Relaxed structures: amorphous SiO2/HfO2 with an oxide layer of 50% Al and 50% Pa

Each slab has the added oxide between SiO2 below and HfO2 above. Learned potentials melted, quenched and relaxed it. DFT then relaxed only its middle, for up to 12 steps.

A slab (Al4Hf24O112Pa4Si24), relaxed in r2SCAN:
168
Lattice="10.5 0 0 0 10.5 0 0 0 29" pbc="T T F"
O 9.705 2.914 5.236
O 0.666 5.363 5.154
O 2.442 7.147 5.523
O 4.953 0.424 5.594
O 10.183 0.298 5.663
O 7.594 1.298 5.674
O 0.193 8.203 5.76
O 2.316 9.972 5.76
Si 9.18 1.547 6.012
Si 10.303 4.247 5.969
O 4.221 5.457 6.002
Si 0.956 6.766 5.977
O 5.508 2.968 6.129
O 4.506 8.368 6.222
Si 0.749 9.684 6.226
Si 6.073 1.426 6.276
O 6.653 5.391 6.267
Si 3.874 9.891 6.297
O 9.153 5.271 6.428
Si 3.725 6.947 6.459
Si 5.353 4.503 6.646
O 0.578 3.699 7.29
Si 7.882 5.614 7.273
O 9.308 1.839 7.611
O 0.909 6.389 7.576
O 6.154 0.969 7.842
O 7.91 7.113 7.923
O 0.769 9.697 7.859
O 3.804 10.355 7.861
O 3.369 6.848 8.056
O 5.13 4.514 8.268
Si 10.492 2.656 8.386
O 7.689 4.542 8.494
Si 4.909 0.551 8.811
O 1.204 1.643 8.764
Si 2.011 6.292 8.762
Si 0.906 0.117 9.164
Si 6.321 4.631 9.367
O 9.861 0.183 9.649
Si 7.734 6.995 9.566
O 9.862 3.244 9.743
O 4.378 1.718 9.786
O 1.854 5.054 9.766
O 1.344 7.5 9.818
O 5.523 9.961 9.844
O 7.698 8.527 9.931
O 6.378 6.15 9.953
O 1.967 10.219 10.342
O 6.315 3.424 10.43
O 8.946 6.219 10.363
O 3.889 4.067 10.645
Si 6.683 9.412 10.82
Si 4.873 2.804 10.89
Si 9.307 0.053 11.144
Si 2.384 4.301 11.12
Si 0.634 7.933 11.208
O 7.711 0.087 11.331
Si 10.298 2.916 11.262
O 1.415 3.014 11.328
O 9.982 9.077 11.502
O 9.787 1.489 11.839
Si 9.305 5.766 11.894
Si 2.426 10.011 11.916
O 6.176 8.496 12.001
O 0.231 6.595 12.075
O 9.704 4.164 12.158
O 1.809 8.483 12.217
O 3.937 9.937 12.37
O 4.756 2.555 12.459
O 2.53 4.891 12.639
O 1.592 0.494 12.863
O 8.18 6.103 12.93
O 3.874 7.138 13.019
Al 4.849 8.627 13.098
Hf 4.307 4.064 13.768
O 5.823 5.162 13.856
Pa 2.176 6.828 14.008
Hf 7.008 6.684 14.449
O 5.863 8.391 14.573
Hf 1.094 0.597 14.734
O 0.178 5.794 14.698
O 8.656 8.047 14.686
O 1.851 2.601 14.975
Pa 10.046 3.674 15.027
O 9.953 1.591 15.076
O 7.997 3.397 15.071
O 3.299 5.388 15.14
O 3.397 8.484 15.133
O 0.736 9.134 15.248
O 4.78 2.838 15.281
O 7.115 0.607 15.705
Al 4.939 8.351 16.114
O 2.564 0.275 16.171
Hf 6.619 2.468 16.225
O 7.929 6.072 16.153
Pa 9.759 7.484 16.169
O 5.44 6.627 16.444
O 1.698 7.086 16.387
Hf 3.114 2.206 16.522
Al 2.186 8.93 16.462
O 10.452 4.132 16.977
Hf 3.446 5.962 17.13
Si 7.172 10.323 17.114
O 2.823 4.043 17.345
O 5.653 9.637 17.253
Al 6.664 5.562 17.519
O 8.207 9.106 17.465
O 4.892 2.188 17.645
O 7.344 3.788 17.637
O 3.696 8.208 17.598
O 1.452 2.08 17.965
O 1.162 9.273 17.966
O 7.381 1.147 18.081
O 9.887 7.039 18.24
O 4.985 5.078 18.29
Hf 1.105 4.081 18.658
O 1.945 5.959 18.79
O 7.286 6.456 18.85
Hf 4.47 9.42 19.091
O 3.376 0.582 19.151
Hf 4.6 3.354 19.199
Hf 8.206 2.635 19.27
Hf 1.069 7.689 19.317
Hf 8.109 8.057 19.333
Pa 1.194 0.573 19.395
O 9.805 1.136 19.389
O 9.862 3.761 19.756
O 6.354 9.05 19.829
O 2.734 3.539 19.916
O 2.734 8.759 19.95
O 6.436 3.325 19.97
O 9.979 8.862 19.963
O 1.105 2.279 21.53
O 4.608 2.277 21.526
O 8.107 2.281 21.525
O 1.114 7.53 21.512
O 4.608 7.528 21.523
O 8.107 7.53 21.516
O 1.113 4.805 21.715
O 4.611 4.804 21.716
O 8.111 4.808 21.713
O 1.112 10.06 21.709
O 4.613 10.056 21.722
O 8.11 10.058 21.716
Hf 2.862 3.689 22.009
Hf 6.361 3.691 22.005
Hf 9.86 3.693 22.01
Hf 2.86 8.942 22.001
Hf 6.361 8.943 22.006
Hf 9.861 8.945 21.995
Hf 1.11 1.024 23.11
Hf 4.612 1.028 23.111
Hf 8.111 1.029 23.109
Hf 1.114 6.282 23.099
Hf 4.612 6.275 23.106
Hf 8.112 6.28 23.101
O 2.86 2.321 23.485
O 6.359 2.322 23.48
O 9.854 2.325 23.487
O 2.863 5.131 23.531
O 6.362 5.129 23.529
O 9.863 5.136 23.529
O 2.855 7.574 23.476
O 6.364 7.571 23.479
O 9.862 7.576 23.466
O 2.857 10.379 23.53
O 6.364 10.379 23.537
O 9.863 10.381 23.527

A slab (Al4Hf24O112Pa4Si24), relaxed in r2SCAN:
168
Lattice="10.5 0 0 0 10.5 0 0 0 30" pbc="T T F"
O 9.567 7.525 5.521
O 6.724 8.22 5.499
O 1.742 6.793 5.976
O 4.538 7.1 6.02
Si 8.147 7.855 6.289
Si 5.357 8.448 6.438
Si 0.199 6.823 6.499
O 7.968 3.675 6.669
O 10.166 5.298 6.748
Si 3.17 6.574 6.749
O 4.016 9.436 6.78
O 5.403 3.307 6.949
O 6.979 1.038 6.962
O 3.407 5.007 7
O 7.877 6.436 7.133
O 8.493 9.266 7.071
Si 6.842 2.643 7.297
Si 8.683 5.002 7.355
O 6.141 8.973 7.795
Si 7.304 10.127 7.782
Si 4.506 4.257 7.916
O 0.11 7.643 7.901
O 3.148 7.397 8.153
Si 3.329 9.028 8.228
O 1.824 9.548 8.478
O 5.345 5.358 8.829
O 6.963 2.756 8.907
O 3.683 3.305 8.927
O 8.854 4.557 8.928
Si 0.592 8.653 9.065
O 7.638 0.006 9.309
O 4.172 9.455 9.544
O 10.077 9.801 9.548
O 9.391 1.949 9.555
Si 8.365 3.217 9.688
Si 9.029 0.42 9.99
O 4.851 1.29 10.217
Si 3.678 2.429 10.285
Si 5.446 5.841 10.358
O 0.83 7.841 10.427
O 2.249 1.73 10.547
O 6.369 7.162 10.637
O 3.939 6.236 10.831
Si 4.532 10.332 10.865
O 6.123 4.616 11.195
O 8.558 3.362 11.31
O 8.712 0.675 11.597
O 3.986 3.29 11.63
O 5.868 9.636 11.602
Si 0.948 8.503 11.918
O 0.931 10.114 11.893
O 3.393 0.018 12.001
Si 1.79 1.009 11.968
Si 6.211 8.06 11.99
O 0.415 2.078 12.128
Si 9.333 2.139 12.124
Si 5.433 3.61 12.286
Si 3.537 6.847 12.28
O 2.383 7.941 12.365
O 6.221 2.256 12.675
O 4.936 7.489 12.833
O 10.198 8.026 12.83
O 7.534 8.015 12.905
O 2.978 5.605 13.112
O 2.275 1.398 13.55
O 5.237 4.477 13.628
O 8.762 2.32 13.658
Si 8.913 8.288 13.796
Pa 6.987 0.612 13.854
O 0.586 4.871 13.857
O 5.09 0.121 14.236
O 8.684 9.847 14.186
Al 3.338 0.106 14.374
Si 2.064 5.265 14.359
O 7.571 5.295 14.533
Pa 9.363 4.154 14.883
Si 6.031 5.001 14.914
O 2.548 9.197 14.878
Al 1.994 2.361 15.004
O 9.131 7.386 15.123
O 2.711 3.976 15.175
O 2.253 6.341 15.545
O 0.405 2.563 15.715
O 5.131 6.129 15.689
O 3.045 1.257 15.871
O 7.073 0.75 15.97
O 6.092 3.798 16.004
Al 2.299 8.046 16.087
O 6.543 8.442 16.245
O 10.19 5.103 16.538
O 8.491 3.098 16.566
Hf 3.572 5.081 16.939
O 0.779 8.14 17.008
Hf 9.536 7.018 17.06
Al 5.425 7.344 17.104
O 3.685 7.844 17.205
O 4.155 3.315 17.556
Pa 7.009 9.91 17.577
Hf 10.214 2.672 17.665
Hf 3.216 1.554 17.868
O 8.898 8.835 17.92
Pa 6.827 3.601 17.971
O 5.301 5.708 18.144
O 8.107 5.82 18.092
O 2.168 10.311 18.245
O 4.862 0.369 18.32
O 9.87 0.83 18.254
O 2.316 5.528 18.333
O 1.577 2.782 18.39
O 5.758 8.418 18.61
O 7.202 1.506 18.721
Hf 0.385 9.37 18.687
O 8.946 3.541 19.098
Hf 3.722 8.978 19.12
O 10.303 6.888 19.188
O 5.74 3.332 19.748
O 1.815 8.363 19.722
Hf 9.022 5.473 19.883
O 3.462 1.963 19.978
Hf 1.848 6.391 20.034
O 3.887 7.139 20.092
Hf 8.997 1.073 20.206
Hf 5.42 1.213 20.199
Hf 5.136 5.586 20.181
Hf 1.831 2.964 20.473
O 10.187 10.011 20.512
O 0.09 2.182 20.635
O 0.45 4.845 20.638
O 7.135 5.319 20.632
O 7.149 0.075 20.692
O 3.369 4.699 20.703
O 4.086 10.111 20.693
O 1.886 1.025 22.32
O 5.398 1.026 22.317
O 8.891 1.031 22.317
O 1.895 6.274 22.312
O 5.39 6.276 22.315
O 8.89 6.279 22.312
O 1.892 3.745 22.509
O 5.391 3.747 22.505
O 8.891 3.752 22.512
O 1.889 8.997 22.51
O 5.391 8.998 22.514
O 8.89 9.002 22.509
Hf 0.142 4.863 22.795
Hf 3.641 4.863 22.796
Hf 7.14 4.865 22.795
Hf 0.14 10.117 22.801
Hf 3.64 10.111 22.8
Hf 7.14 10.117 22.802
Hf 1.89 2.278 23.903
Hf 5.392 2.279 23.899
Hf 8.891 2.279 23.904
Hf 1.889 7.524 23.898
Hf 5.39 7.526 23.901
Hf 8.889 7.529 23.897
O 0.138 0.983 24.278
O 3.643 0.982 24.27
O 7.145 0.984 24.278
O 0.142 3.426 24.327
O 3.641 3.424 24.326
O 7.138 3.427 24.324
O 0.143 6.233 24.267
O 3.641 6.23 24.27
O 7.139 6.233 24.27
O 0.138 8.674 24.326
O 3.637 8.673 24.329
O 7.141 8.675 24.327

A slab (Al4Hf24O112Pa4Si24), relaxed in r2SCAN:
168
Lattice="10.5 0 0 0 10.5 0 0 0 29" pbc="T T F"
O 8.241 4.316 5.138
O 5.349 4.508 5.271
O 0.232 5.026 5.258
O 10.277 2.437 5.66
O 2.716 5.594 5.671
O 0.695 7.567 5.728
Si 9.689 3.949 5.844
O 0.072 10.287 5.906
Si 6.854 4.629 5.953
O 8.18 1.117 6.1
Si 1.188 6.043 6.075
O 2.595 9.152 6.087
Si 3.985 4.705 6.197
O 5.634 1.477 6.32
O 3.477 3.138 6.435
Si 0.996 9.025 6.394
Si 9.772 1.103 6.458
O 6.851 6.189 6.463
O 5.046 8.304 6.899
Si 7.044 1.832 7.015
Si 4.295 1.884 7.132
O 6.988 3.467 7.104
Si 3.743 9.258 7.236
O 3.729 0.395 7.449
O 4.532 5.652 7.447
Si 5.669 6.847 7.402
O 9.613 4.097 7.471
O 0.929 5.877 7.686
O 0.747 9.041 8.005
O 9.845 1.242 8.109
O 7.288 1.22 8.511
O 4.702 2.615 8.517
Si 10.188 5.199 8.509
O 3.22 8.6 8.629
O 8.309 9.129 8.634
O 8.946 6.193 8.794
O 6.398 7.083 8.827
Si 8.633 0.276 8.874
Si 7.973 7.534 9.261
Si 1.708 8.742 9.301
O 2.558 3.342 9.555
O 0.051 4.395 9.834
Si 3.981 2.675 9.934
O 1.497 7.314 10.055
O 1.299 9.987 10.313
O 9.238 0.356 10.388
Si 1.302 3.634 10.513
O 3.797 1.214 10.622
O 0.809 2.136 10.899
O 4.819 3.624 10.915
O 8.108 7.773 10.867
Si 0.275 0.592 10.983
O 7.252 4.715 11.355
O 1.837 4.848 11.492
Si 1.447 6.462 11.459
Si 5.769 4.454 11.883
O 10.417 6.511 11.924
Si 3.99 0.629 12.126
O 3.671 9.543 12.211
O 5.56 0.847 12.492
O 5.087 5.726 12.537
O 2.446 7.22 12.457
O 0.032 0.37 12.558
O 9.477 3.359 12.653
Pa 8.864 5.309 12.685
Pa 8.037 8.95 12.816
O 6.134 8.534 12.852
O 7.934 1.164 13.194
O 3.126 1.468 13.159
O 6.029 3.397 13.244
Si 3.052 8.469 13.252
Si 6.46 1.72 13.489
O 7.513 6.712 13.67
Al 5.697 6.925 13.657
O 9.915 8.554 13.681
Hf 9.848 1.805 13.829
O 1.965 9.24 14.135
O 4.125 7.777 14.318
O 1.057 2.898 14.409
Al 2.621 2.117 14.631
O 9.731 5.297 14.588
Si 0.477 9.172 14.756
O 7.83 9.52 14.889
Al 5.402 3.859 14.965
O 6.048 1.812 15.052
O 5.238 5.717 15.248
O 0.1 0.166 15.331
O 2.275 5.725 15.3
O 3.769 3.282 15.4
O 8.895 2.407 15.507
Hf 0.744 4.607 15.562
Al 3.707 6.593 15.66
O 6.906 4.078 15.883
O 0.588 8.134 16.016
O 2.385 1.268 16.154
Si 7.616 9.136 16.412
O 6.643 7.806 16.534
Pa 7.42 2.095 16.902
Hf 6.89 5.685 17.116
O 0.818 3.132 17.209
O 6.703 10.251 17.181
Hf 0.669 0.946 17.308
O 0.184 5.613 17.264
O 3.917 7.178 17.321
Hf 3.274 2.667 17.416
O 8.931 9.012 17.381
O 9.148 1.024 17.631
O 5.191 2.515 17.729
O 4.056 10.104 17.898
O 8.467 6.471 18.032
Pa 0.14 7.737 18.011
Hf 5.343 8.661 18.079
O 2.933 4.477 18.255
O 1.187 9.695 18.347
O 7.123 4.027 18.392
O 2.135 1.571 18.73
O 5.916 6.496 18.724
Hf 0.857 4.55 18.777
O 1.649 6.53 19.146
O 7.178 1.444 19.287
Hf 3.697 6.254 19.263
Hf 8.477 10.421 19.371
O 6.901 8.794 19.479
Hf 3.039 10.418 19.494
Hf 5.873 2.916 19.633
Hf 7.699 7.022 19.769
O 4.149 8.277 19.815
O 9.469 8.222 19.88
O 9.909 0.974 20.038
O 4.482 1.316 20.024
O 4.754 4.666 20.041
O 9.929 4.837 19.991
O 3.174 3.018 21.622
O 8.424 3.012 21.622
O 3.173 6.513 21.622
O 8.423 6.516 21.622
O 3.172 10.012 21.62
O 8.422 10.015 21.623
O 0.454 3.013 21.818
O 5.702 3.013 21.82
O 0.452 6.509 21.819
O 5.702 6.515 21.817
O 0.45 10.012 21.818
O 5.703 10.014 21.819
Hf 4.59 1.263 22.103
Hf 9.839 1.264 22.104
Hf 4.588 4.764 22.105
Hf 9.838 4.761 22.105
Hf 4.588 8.265 22.104
Hf 9.838 8.261 22.104
Hf 1.926 3.013 23.208
Hf 7.176 3.013 23.209
Hf 1.926 6.51 23.208
Hf 7.174 6.514 23.207
Hf 1.925 10.011 23.205
Hf 7.176 10.013 23.209
O 0.781 1.263 23.631
O 3.222 1.265 23.573
O 6.03 1.263 23.634
O 8.473 1.266 23.58
O 0.779 4.761 23.635
O 3.222 4.766 23.58
O 6.029 4.765 23.632
O 8.47 4.764 23.577
O 0.781 8.261 23.628
O 3.223 8.263 23.579
O 6.031 8.266 23.631
O 8.473 8.264 23.58

A slab (Al4Hf24O112Pa4Si24), relaxed in r2SCAN:
168
Lattice="10.5 0 0 0 10.5 0 0 0 29" pbc="T T F"
O 6.974 1.133 5.113
O 1.548 0.157 5.338
O 4.211 0.313 5.294
O 9.504 0.503 5.303
O 8.792 3.213 5.303
Si 8.408 1.641 5.702
O 10.424 8.464 5.831
Si 5.689 0.572 5.964
Si 2.854 0.858 6.01
O 9.564 5.928 5.951
Si 0.152 10.073 5.997
O 3.076 2.492 6.085
Si 8.686 4.574 6.248
O 7.142 5.053 6.23
O 6.045 9.573 6.458
Si 9.586 7.378 6.728
O 4.683 4.481 6.847
O 8.088 7.968 6.828
O 5.433 1.809 7.001
Si 4.251 2.934 7.146
O 8.391 1.663 7.337
Si 5.97 5.375 7.294
O 5.741 6.997 7.373
Si 6.633 8.383 7.371
O 2.651 0.529 7.62
O 0.215 10.229 7.632
O 0.504 2.255 7.675
O 9.149 4.119 7.742
Si 9.465 2.589 8.139
Si 1.196 0.878 8.254
O 10.138 7.206 8.262
O 3.826 2.789 8.686
O 6.43 4.784 8.73
O 6.766 9.087 8.813
O 9.163 2.209 9.67
O 5.386 0.848 9.784
O 1.375 0.876 9.849
Si 10.431 6.776 9.76
O 0.352 5.19 9.865
Si 4.58 2.251 10.051
Si 6.29 10.004 10.063
Si 6.036 4.946 10.289
O 5.116 6.277 10.409
O 1.11 7.661 10.416
O 7.707 0.031 10.627
O 5.446 3.494 10.643
O 9.138 6.911 10.763
Si 8.622 1.307 10.937
O 5.506 8.947 11.005
O 3.518 2.03 11.236
Si 0.962 1.415 11.322
O 0.999 3.058 11.324
O 7.256 5.191 11.319
Si 0.611 4.599 11.355
Si 4.939 7.503 11.485
O 10.01 0.781 11.61
O 3.357 7.657 11.717
O 7.892 2.293 11.937
Si 8.541 5.93 11.893
Si 1.802 7.334 11.866
O 9.596 4.619 12.111
O 1.511 5.71 12.117
O 1.837 0.921 12.622
Si 3.257 1.792 12.828
O 5.647 7.07 12.854
O 1.216 8.278 13.026
Al 8.733 3.216 13.077
O 8.469 6.582 13.339
O 4.45 1.03 13.516
O 2.941 3.143 13.684
O 10.095 2.575 13.957
O 7.739 4.026 14.196
O 3.454 5.89 14.331
O 9.253 9.951 14.269
Al 4.95 6.779 14.369
O 6.849 0.376 14.513
Pa 0.754 9.645 14.633
Al 5.392 1.196 14.946
Si 8.641 7.001 14.897
O 2.621 10.266 15.018
O 7.541 8.194 15.094
Si 7.857 9.818 15.099
O 10.149 7.517 15.166
O 0.995 4.929 15.319
O 5.29 2.926 15.547
Pa 3.15 4.268 15.481
O 4.929 8.158 15.457
O 5.633 5.761 15.767
Pa 10.323 3.1 15.909
Hf 6.919 4.062 15.937
O 8.404 5.845 16.043
O 1.916 2.713 16.313
O 1.734 8.303 16.338
O 4.944 0.335 16.442
O 0.274 0.74 16.375
O 8.379 2.631 16.459
Hf 3.524 9.224 16.491
Hf 0.79 6.5 16.656
O 8.104 10.101 16.692
Al 5.639 7.205 16.837
O 2.581 5.754 17.288
O 10.263 4.941 17.806
O 4.24 7.704 17.811
Hf 1.621 1.206 18.016
O 7.028 4.575 17.992
O 6.961 7.391 17.959
O 10.028 7.481 17.981
O 3.065 10.309 18.143
Pa 8.763 0.807 18.227
O 6.768 1.875 18.242
O 3.418 2.352 18.153
O 10.397 2.45 18.189
Hf 8.528 6.013 18.347
Hf 4.932 0.976 18.355
O 0.325 10.323 18.88
Hf 3.35 6.576 19.237
O 4.493 4.936 19.289
O 5.651 9.985 19.331
O 8.449 9.694 19.522
Hf 6.971 3.364 19.648
Hf 0.056 3.805 19.7
Hf 6.702 8.44 19.722
Hf 10.336 8.541 19.653
Hf 3.321 3.466 19.79
O 1.792 4.819 19.784
O 8.682 4.643 19.888
O 1.598 7.506 20.015
O 8.558 2.099 20.096
O 1.568 2.179 20.05
O 5.123 2.308 20.149
O 8.589 7.261 20.116
O 5.089 7.292 20.221
O 3.344 3.325 21.806
O 6.855 3.323 21.809
O 10.351 3.325 21.809
O 3.347 8.573 21.801
O 6.855 8.573 21.803
O 10.35 8.574 21.802
O 3.346 0.796 22.001
O 6.851 0.796 21.998
O 10.348 0.797 22.004
O 3.35 6.045 22.002
O 6.848 6.044 21.998
O 10.347 6.044 22.002
Hf 1.597 1.912 22.293
Hf 5.098 1.91 22.285
Hf 8.6 1.914 22.291
Hf 1.597 7.159 22.284
Hf 5.099 7.16 22.286
Hf 8.598 7.161 22.284
Hf 3.347 4.574 23.393
Hf 6.848 4.576 23.392
Hf 10.347 4.574 23.395
Hf 3.347 9.821 23.388
Hf 6.85 9.825 23.388
Hf 10.348 9.821 23.389
O 1.597 0.467 23.819
O 5.099 0.469 23.811
O 8.598 0.471 23.818
O 1.6 3.278 23.769
O 5.095 3.279 23.757
O 8.603 3.279 23.768
O 1.597 5.721 23.816
O 5.1 5.721 23.819
O 8.594 5.723 23.816
O 1.6 8.525 23.758
O 5.099 8.528 23.757
O 8.601 8.528 23.759

A slab (Al4Hf24O112Pa4Si24), relaxed in r2SCAN:
168
Lattice="10.5 0 0 0 10.5 0 0 0 29" pbc="T T F"
O 3.003 5.303 5.134
O 2.218 7.992 5.168
O 0.328 6.162 5.367
O 0.389 10.054 5.405
O 3.007 0.001 5.697
O 3.948 2.685 5.688
Si 1.937 6.441 5.672
O 8.006 0.011 5.826
O 5.602 4.932 5.915
O 9.13 8.247 5.894
Si 1.809 9.397 5.93
Si 4.059 4.326 5.98
O 8.254 5.712 6.132
Si 9.542 6.713 6.245
Si 9.46 9.825 6.188
Si 3.913 1.186 6.407
O 5.473 0.71 6.563
Si 6.841 5.403 6.912
Si 6.946 0.243 7.069
O 2.064 6.485 7.298
O 3.537 4.511 7.461
O 1.465 8.93 7.493
O 6.519 6.773 7.735
O 9.767 10.467 7.678
O 10.076 6.903 7.772
O 3.166 1.264 7.852
O 6.835 9.361 7.939
O 7.665 1.368 8.02
O 7.048 4.171 7.967
Si 1.074 7.456 8.133
Si 9.141 1.09 8.695
O 1.271 4.394 8.801
Si 6.793 7.977 8.794
O 10.055 2.446 8.93
O 5.383 2.469 8.903
Si 2.863 4.559 8.914
Si 3.907 1.878 9.223
Si 6.384 3.675 9.35
O 3.405 5.883 9.686
O 1.006 7.325 9.737
O 5.435 7.715 9.716
O 3.201 3.218 9.774
Si 0.228 3.645 9.816
O 7.978 7.815 9.88
O 8.878 0.27 10.021
O 5.761 5.001 10.085
O 9.943 5.017 10.295
Si 4.825 6.325 10.33
O 3.953 0.798 10.439
O 7.427 3.048 10.433
Si 0.263 6.339 10.823
O 0.793 2.937 11.125
Si 8.24 7.823 11.493
Si 9.084 0.179 11.582
O 9.694 7.178 11.704
O 1.468 5.903 11.801
O 4.65 6.647 11.928
O 0.109 0.303 12.024
Si 4.308 1.079 12.03
O 5.554 2.147 12.018
Si 7.122 2.572 11.964
O 8.281 9.346 12.031
Al 1.157 1.697 12.233
O 8.274 1.416 12.307
O 7.152 7.041 12.421
O 2.878 1.571 12.694
O 4.795 10.353 12.918
O 7.427 3.692 13.047
Si 5.697 6.881 13.143
Si 1.852 5.75 13.349
O 3.091 4.701 13.496
O 0.616 2.119 13.869
O 5.646 5.415 14.015
O 2.42 7.138 13.982
O 0.562 5.205 14.162
O 5.433 8.102 14.206
O 9.757 9.427 14.346
Al 5.621 9.958 14.389
O 7.08 0.502 14.455
Si 4.256 4.545 14.61
O 2.422 9.938 14.738
Pa 9.076 0.843 14.837
Al 0.33 3.623 14.796
Hf 7.611 4.564 14.815
O 4.38 2.97 14.935
O 8.4 6.33 15.074
O 9.15 3.209 15.181
Pa 2.56 1.538 15.287
Pa 3.009 8.22 15.659
O 1.681 3.253 15.855
O 4.03 5.453 15.931
Pa 9.456 8.03 15.858
O 4.653 10.15 15.926
O 0.632 0.663 16.116
O 0.989 7.876 16.181
O 8.297 9.921 16.272
O 7 4.264 16.644
O 2.892 1.494 17.675
O 9.249 6.835 17.69
O 3.18 7.061 17.667
O 2.705 9.482 17.729
O 6.299 1.214 17.909
Hf 4.327 5.398 17.934
O 6.259 9.176 17.937
O 9.818 9.262 17.949
O 9.563 1.313 18.009
O 6.197 6.348 18.013
Hf 4.611 10.44 18.034
Hf 0.914 0.047 18.107
O 9.906 4.333 18.145
Hf 7.993 5.239 18.108
O 2.512 4.444 18.267
Hf 7.957 10.379 18.276
Al 0.93 4.91 18.821
O 4.719 3.687 19.048
Hf 2.773 2.659 19.37
O 7.802 3.679 19.398
Hf 6.205 7.787 19.434
Hf 9.749 7.847 19.45
Hf 2.768 7.983 19.417
Hf 6.207 2.43 19.477
Hf 9.66 2.655 19.452
O 1.015 8.979 19.643
O 4.462 9.044 19.605
O 0.921 6.415 19.725
O 8.005 8.931 19.713
O 1.084 1.185 19.756
O 4.434 1.223 19.845
O 8.006 6.395 19.896
O 4.382 6.451 19.862
O 7.947 1.176 19.954
O 0.957 3.587 19.967
O 2.714 2.313 21.55
O 6.211 2.314 21.546
O 9.712 2.315 21.547
O 2.715 7.561 21.533
O 6.218 7.564 21.532
O 9.721 7.561 21.531
O 2.718 5.032 21.733
O 6.216 5.035 21.725
O 9.716 5.034 21.731
O 2.716 10.286 21.737
O 6.215 10.288 21.741
O 9.717 10.288 21.735
Hf 0.966 0.902 22.029
Hf 4.465 0.903 22.033
Hf 7.967 0.903 22.03
Hf 0.968 6.149 22.013
Hf 4.466 6.15 22.012
Hf 7.967 6.152 22.011
Hf 2.717 3.567 23.131
Hf 6.215 3.57 23.126
Hf 9.714 3.568 23.129
Hf 2.716 8.81 23.121
Hf 6.217 8.812 23.122
Hf 9.718 8.811 23.119
O 0.962 2.268 23.503
O 4.467 2.272 23.507
O 7.964 2.273 23.502
O 0.966 4.711 23.547
O 4.467 4.716 23.547
O 7.963 4.717 23.545
O 0.966 7.513 23.489
O 4.47 7.518 23.484
O 7.969 7.519 23.484
O 0.966 9.955 23.55
O 4.463 9.959 23.556
O 7.969 9.96 23.551
